Relaxed point defects in B2AsP (P3m1)

Each is one defect in a periodic cell, named by the atoms that it adds and removes. Nearby atoms may have rearranged, and its site needn't be the most stable one. Unless it was free, the lattice is the bulk crystal's, which may come from another functional.

One As vacancy (As17B36P18, charge -3, atomic moments summing to 1 μB), relaxed in r2SCAN+rVV10:
71
Lattice="9.8186 0 0 4.9093 8.5032 0 0 0 10.8608" pbc="T T T"
B 3.255 1.885 0.008
B 6.561 1.879 0.01
B 4.912 4.724 0.001
B 8.193 4.703 0.011
B 11.446 4.703 0.009
B 6.537 7.575 0.011
B 9.817 7.552 0.001
B 13.093 7.571 0.011
As 3.211 1.887 2.099
As 6.596 1.887 2.098
As 4.911 4.727 2.092
As 8.214 4.675 2.102
As 11.427 4.669 2.098
As 6.526 7.611 2.106
As 9.813 7.554 2.092
As 13.112 7.607 2.101
B 4.901 0.963 2.8
B 3.277 3.78 2.819
B 6.548 3.778 2.819
B 4.911 6.62 2.819
B 8.164 6.601 2.802
B 11.469 6.597 2.801
B 1.66 0.934 2.883
B 8.145 0.928 2.89
B 9.82 3.803 2.881
P 4.907 0.95 4.769
P 1.624 0.955 4.769
P 8.194 0.952 4.773
P 3.273 3.778 4.786
P 6.555 3.775 4.788
P 9.822 3.763 4.772
P 4.911 6.619 4.787
P 8.175 6.611 4.773
P 11.46 6.612 4.773
B 3.264 1.89 5.421
B 6.552 1.884 5.427
B 4.912 4.723 5.425
B 8.182 4.713 5.427
B 11.456 4.715 5.426
B 6.539 7.563 5.425
B 9.813 7.556 5.419
B 13.09 7.565 5.428
B 9.822 1.888 5.472
As 3.274 1.887 7.516
As 6.546 1.884 7.52
As 9.821 1.89 7.541
As 4.912 4.724 7.523
As 8.186 4.72 7.52
As 11.455 4.722 7.52
As 6.547 7.561 7.518
As 9.817 7.555 7.523
As 13.09 7.559 7.521
B 1.654 0.938 8.272
B 4.911 0.947 8.264
B 8.172 0.94 8.276
B 3.276 3.779 8.264
B 6.55 3.777 8.266
B 9.823 3.795 8.28
B 4.914 6.619 8.267
B 8.179 6.608 8.264
B 11.461 6.611 8.266
P 1.587 0.973 10.245
P 4.911 0.951 10.238
P 8.235 0.973 10.247
P 3.271 3.774 10.232
P 6.556 3.774 10.236
P 4.913 6.624 10.235
P 8.177 6.605 10.236
P 11.462 6.607 10.237
P 9.821 3.716 10.252
B 9.816 1.882 10.787
